Relaxed structures: Fm-3m GeTe(111) on I41/a CaZnF4(112)

6 cells of GeTe(111) on 2 of CaZnF4(112), with [1-21] along [1-10]; the film is strained by +4.7% and +1.8% in the plane and −2.6% along its normal. The learned potential PET-MAD placed the film on the substrate, for up to three pairs of terminations. DFT then relaxed up to 6 Å on each side of the interface, with the rest of the substrate held and the rest of the film rigid, and the same atoms of each slab alone.

The interface (24 Ca, 96 F, 42 Ge, 42 Te and 24 Zn atoms), relaxed in r2SCAN+rVV10:
228
Lattice="0 7.4097 0 -13.1973 0 0 0 0 56" pbc="T T F"
F -8.842 2.463 6.859
F -2.244 2.463 6.859
F -8.806 5.483 7.312
F -2.207 5.483 7.312
F -12.595 4.019 7.618
F -5.997 4.019 7.618
F -12.656 7.206 7.63
F -6.058 7.206 7.63
Ca -7.103 1.92 8.036
Ca -0.504 1.92 8.036
Ca -10.186 3.796 7.975
Ca -3.587 3.796 7.975
Zn -7.075 5.577 8.047
Zn -0.477 5.577 8.047
F -11.32 1.848 8.333
F -4.721 1.848 8.333
Zn -10.657 0.089 8.522
Zn -4.059 0.089 8.522
F -8.764 0.435 8.877
F -2.166 0.435 8.877
F -10.899 5.695 9.027
F -4.3 5.695 9.027
F -8.281 3.531 9.28
F -1.682 3.531 9.28
F -6.97 5.888 9.986
F -0.371 5.888 9.986
F -6.72 1.526 10.293
F -0.121 1.526 10.293
F -10.787 3.479 10.469
F -4.189 3.479 10.469
F -10.711 0.287 10.732
F -4.112 0.287 10.732
Ca -8.297 0.019 11.117
Ca -1.698 0.019 11.117
Zn -11.686 1.948 11.177
Zn -5.087 1.948 11.177
Zn -8.403 3.728 11.179
Zn -1.804 3.728 11.179
Ca -11.634 5.532 11.187
Ca -5.036 5.532 11.187
F -9.288 5.397 11.547
F -2.69 5.397 11.547
F -13.183 3.922 11.919
F -6.584 3.922 11.919
F -8.918 2.055 11.986
F -2.32 2.055 11.986
F -12.927 7.131 12.329
F -6.329 7.131 12.329
F -11.531 2.131 13.08
F -4.933 2.131 13.08
F -11.28 5.279 13.45
F -4.681 5.279 13.45
F -8.87 7.186 13.446
F -2.271 7.186 13.446
F -8.557 3.929 13.907
F -1.958 3.929 13.907
Zn -12.839 0 14.237
Zn -6.24 0 14.237
Ca -9.54 1.852 14.237
Ca -2.941 1.852 14.237
Ca -12.839 3.705 14.237
Ca -6.24 3.705 14.237
Zn -9.54 5.557 14.237
Zn -2.941 5.557 14.237
F -7.223 1.629 14.567
F -0.624 1.629 14.567
F -11.098 0.278 15.024
F -4.5 0.278 15.024
F -6.91 5.781 15.028
F -0.311 5.781 15.028
F -10.847 3.426 15.395
F -4.248 3.426 15.395
F -9.451 5.835 16.145
F -2.853 5.835 16.145
F -9.2 1.574 16.516
F -2.601 1.574 16.516
F -6.79 3.481 16.512
F -0.191 3.481 16.512
F -13.076 0.224 16.973
F -6.477 0.224 16.973
Ca -10.759 0 17.303
Ca -4.16 0 17.303
Zn -7.46 1.852 17.303
Zn -0.861 1.852 17.303
Zn -10.759 3.705 17.303
Zn -4.16 3.705 17.303
Ca -7.46 5.557 17.303
Ca -0.861 5.557 17.303
F -11.741 5.333 17.633
F -5.143 5.333 17.633
F -11.429 2.076 18.094
F -4.83 2.076 18.094
F -9.018 3.983 18.09
F -2.42 3.983 18.09
F -8.767 7.131 18.46
F -2.168 7.131 18.46
F -7.371 2.131 19.211
F -0.773 2.131 19.211
F -0.512 5.241 19.57
F -7.135 5.353 19.583
F -11.268 7.181 19.598
F -4.767 7.186 19.573
F -4.386 3.931 19.99
F -10.967 3.946 20.081
Zn -8.651 0.066 20.338
Ca -12.002 1.842 20.339
Zn -5.358 5.533 20.336
Ca -5.349 1.863 20.383
Ca -2.084 3.691 20.398
Ca -8.642 3.784 20.374
Zn -11.996 5.567 20.37
Zn -2.094 7.407 20.379
F -3.05 1.633 20.55
F -9.619 1.694 20.801
F -0.32 0.165 21.121
F -6.987 0.374 21.24
F -2.785 5.789 21.17
F -9.34 5.912 21.247
F -0.08 3.358 21.519
F -6.633 3.477 21.485
F -5.384 5.768 22.25
F -11.967 5.606 22.303
F -11.592 1.302 22.519
F -4.891 1.516 22.584
F -2.679 3.454 22.633
F -9.011 3.622 22.654
F -2.317 0.281 23.129
Zn -9.973 2.062 23.183
Zn -6.472 4.026 23.344
Ca -0.037 0.007 23.44
F -8.966 0.459 23.448
Zn -13.064 3.849 23.387
Ca -6.494 0.128 23.455
Ca -3.324 5.579 23.457
Ca -9.921 5.679 23.502
Zn -3.313 1.922 23.68
F -1 5.339 23.863
F -7.593 5.535 23.86
F -11.173 3.589 23.97
F -0.588 2.208 24.107
F -7.016 2.312 24.194
F -4.77 3.977 24.185
F -4.663 6.968 24.521
F -11.473 6.759 24.611
Ge -3.413 1.968 26.143
Ge -12.283 1.867 26.216
Ge -7.866 1.911 26.169
Te -5.565 0.766 27.334
Te -7.899 4.313 27.319
Te -3.409 4.331 27.341
Te -1.367 0.64 27.363
Te -12.305 4.304 27.387
Te -10.17 0.595 27.576
Ge -10.094 3.184 28.863
Ge -5.651 3.25 28.877
Ge -1.273 3.304 28.918
Ge -12.102 7.008 29.358
Ge -7.937 6.974 29.396
Ge -3.436 7.001 29.375
Te -7.836 1.935 30.809
Te -3.509 1.933 30.835
Te -1.364 5.632 30.785
Te -10.057 5.663 30.825
Te -5.677 5.678 30.78
Te -12.296 1.932 30.862
Ge -10.075 0.785 32.478
Ge -5.676 0.785 32.478
Ge -1.277 0.785 32.478
Ge -12.274 4.489 32.478
Ge -7.875 4.489 32.478
Ge -3.476 4.489 32.478
Te -10.075 3.254 34.149
Te -5.676 3.254 34.149
Te -1.277 3.254 34.149
Te -12.274 6.959 34.149
Te -7.875 6.959 34.149
Te -3.476 6.959 34.149
Ge -12.274 2.02 35.82
Ge -7.875 2.02 35.82
Ge -3.476 2.02 35.82
Ge -10.075 5.724 35.82
Ge -5.676 5.724 35.82
Ge -1.277 5.724 35.82
Te -10.075 0.785 37.492
Te -5.676 0.785 37.492
Te -1.277 0.785 37.492
Te -12.274 4.489 37.492
Te -7.875 4.489 37.492
Te -3.476 4.489 37.492
Ge -10.075 3.254 39.163
Ge -5.676 3.254 39.163
Ge -1.277 3.254 39.163
Ge -12.274 6.959 39.163
Ge -7.875 6.959 39.163
Ge -3.476 6.959 39.163
Te -12.274 2.02 40.835
Te -7.875 2.02 40.835
Te -3.476 2.02 40.835
Te -10.075 5.724 40.835
Te -5.676 5.724 40.835
Te -1.277 5.724 40.835
Ge -10.075 0.785 42.506
Ge -5.676 0.785 42.506
Ge -1.277 0.785 42.506
Ge -12.274 4.489 42.506
Ge -7.875 4.489 42.506
Ge -3.476 4.489 42.506
Te -10.06 3.281 44.236
Te -5.661 3.281 44.236
Te -1.262 3.281 44.236
Te -12.27 7.077 44.162
Te -7.87 7.077 44.162
Te -3.471 7.077 44.162
Ge -12.295 1.985 45.671
Ge -7.896 1.985 45.671
Ge -3.497 1.985 45.671
Ge -10.054 5.738 46.199
Ge -5.655 5.738 46.199
Ge -1.256 5.738 46.199
Te -10.033 0.854 47.694
Te -5.634 0.854 47.694
Te -1.235 0.854 47.694
Te -12.256 4.677 47.701
Te -7.857 4.677 47.701
Te -3.458 4.677 47.701
Ge -12.248 7.059 49.032
Ge -7.849 7.059 49.032
Ge -3.45 7.059 49.032

The strained slab of Fm-3m GeTe(111) alone (42 Ge and 42 Te atoms), relaxed in r2SCAN+rVV10:
84
Lattice="0 7.4097 0 -13.1973 0 0 0 0 38.4" pbc="T T F"
Ge -12.196 1.954 7.813
Ge -7.796 1.954 7.812
Ge -3.398 1.952 7.812
Te -9.938 0.711 9.096
Te -5.54 0.709 9.096
Te -1.14 0.71 9.095
Te -12.212 4.313 9.094
Te -7.814 4.311 9.095
Te -3.414 4.31 9.095
Ge -9.991 3.256 10.601
Ge -5.591 3.255 10.602
Ge -1.19 3.255 10.601
Ge -12.416 7.009 11.056
Ge -8.016 7.009 11.056
Ge -3.617 7.008 11.056
Te -12.266 1.934 12.54
Te -7.866 1.935 12.539
Te -3.467 1.935 12.539
Te -10.018 5.671 12.496
Te -5.619 5.671 12.496
Te -1.22 5.671 12.496
Ge -10.08 0.794 14.184
Ge -5.681 0.794 14.184
Ge -1.281 0.794 14.184
Ge -12.279 4.499 14.184
Ge -7.88 4.499 14.184
Ge -3.481 4.499 14.184
Te -10.08 3.264 15.855
Te -5.681 3.264 15.855
Te -1.281 3.264 15.855
Te -12.279 6.969 15.855
Te -7.88 6.969 15.855
Te -3.481 6.969 15.855
Ge -12.279 2.03 17.527
Ge -7.88 2.03 17.527
Ge -3.481 2.03 17.527
Ge -10.08 5.734 17.527
Ge -5.681 5.734 17.527
Ge -1.281 5.734 17.527
Te -10.08 0.794 19.198
Te -5.681 0.794 19.198
Te -1.281 0.794 19.198
Te -12.279 4.499 19.198
Te -7.88 4.499 19.198
Te -3.481 4.499 19.198
Ge -10.08 3.264 20.87
Ge -5.681 3.264 20.87
Ge -1.281 3.264 20.87
Ge -12.279 6.969 20.87
Ge -7.88 6.969 20.87
Ge -3.481 6.969 20.87
Te -12.279 2.03 22.541
Te -7.88 2.03 22.541
Te -3.481 2.03 22.541
Te -10.08 5.734 22.541
Te -5.681 5.734 22.541
Te -1.281 5.734 22.541
Ge -10.08 0.794 24.212
Ge -5.681 0.794 24.212
Ge -1.281 0.794 24.212
Ge -12.279 4.499 24.212
Ge -7.88 4.499 24.212
Ge -3.481 4.499 24.212
Te -10.065 3.291 25.942
Te -5.665 3.291 25.942
Te -1.266 3.291 25.942
Te -12.274 7.087 25.868
Te -7.875 7.087 25.868
Te -3.476 7.087 25.868
Ge -12.3 1.995 27.378
Ge -7.901 1.995 27.378
Ge -3.501 1.995 27.378
Ge -10.059 5.747 27.905
Ge -5.66 5.747 27.905
Ge -1.26 5.747 27.905
Te -10.038 0.864 29.4
Te -5.639 0.864 29.4
Te -1.24 0.864 29.4
Te -12.261 4.687 29.407
Te -7.862 4.687 29.407
Te -3.462 4.687 29.407
Ge -12.253 7.069 30.739
Ge -7.853 7.069 30.739
Ge -3.454 7.069 30.739
